Relaxed surfaces of CaV2O6 (C2/m)

Miller indices refer to the conventional cell with roughly a = 10.1 Å, b = 3.6 Å, c = 7.1 Å, beta = 104.0°. A slab's termination, or an adsorbate's site, needn't be the most stable one. Unless it was free, the lattice is the bulk crystal's, which may come from another functional.

A (20-1) slab with CH3 added as an adsorbate (1 C, 4 Ca, 3 H, 24 O and 8 V atoms, net moment 1 μB), relaxed in r2SCAN with the first 10 atoms held:
40
Lattice="7.2729 0 0 1.8182 7.7192 0 0 0 24.5411" pbc="T T F"
O 3.637 5.669 6.349
O 7.267 5.67 6.349
V 3.634 5.163 7.839
V 7.269 5.163 7.839
O 3.635 3.449 7.878
O 7.271 3.449 7.879
O 1.815 5.355 8.426
O 5.452 5.353 8.432
Ca 1.817 2.346 8.714
Ca 5.452 2.35 8.719
O 3.635 0.872 9.005
O 7.267 0.888 9.104
O 3.633 6.668 9.14
O 7.266 6.66 9.152
V 1.813 6.976 9.532
V 5.448 6.997 9.529
O 1.98 3.034 10.873
O 5.319 3.007 10.912
O 1.824 6.81 11.148
O 5.438 6.959 11.163
V 1.841 2.944 12.495
V 5.452 2.891 12.54
O 7.29 3.441 12.718
O 1.638 1.333 12.954
O 5.652 1.289 13.003
O 3.631 3.035 13.063
Ca 3.631 0.059 13.279
Ca 1.853 7.364 13.309
O 1.906 4.614 13.592
O 5.417 4.364 13.792
O 7.169 6.39 14.025
V 7.284 4.693 14.162
O 3.779 6.445 14.156
V 3.658 4.73 14.291
O 7.428 3.854 15.703
O 3.536 4.321 15.822
C 7.718 4.161 17.048
H 1.433 4.62 17.129
H 6.956 4.83 17.457
H 7.714 3.232 17.622

A (20-1) slab (4 Ca, 24 O and 8 V atoms), relaxed in r2SCAN with the first 10 atoms held:
36
Lattice="7.2729 0 0 1.8182 7.7192 0 0 0 24.5411" pbc="T T F"
O 3.637 5.669 6.349
O 7.267 5.67 6.349
V 3.634 5.163 7.839
V 7.269 5.163 7.839
O 3.635 3.449 7.878
O 7.271 3.449 7.879
O 1.815 5.355 8.426
O 5.452 5.353 8.432
Ca 1.817 2.346 8.714
Ca 5.452 2.35 8.719
O 3.633 0.871 9.06
O 7.268 0.873 9.075
O 3.632 6.65 9.169
O 7.268 6.649 9.169
V 1.813 6.979 9.551
V 5.449 6.982 9.551
O 1.847 3.041 10.869
O 5.437 3.045 10.874
O 1.813 6.88 11.179
O 5.449 6.903 11.181
V 1.824 2.956 12.498
V 5.46 2.954 12.503
O 3.639 3.268 12.903
O 7.28 3.305 12.857
O 1.804 1.346 12.985
O 5.477 1.344 12.989
Ca 1.821 7.568 13.336
Ca 5.456 7.612 13.336
O 1.823 4.588 13.617
O 5.455 4.569 13.626
V 3.64 4.77 14.215
V 7.276 4.771 14.205
O 3.651 6.485 14.169
O 7.263 6.485 14.172
O 3.631 4.269 15.707
O 7.284 4.254 15.691
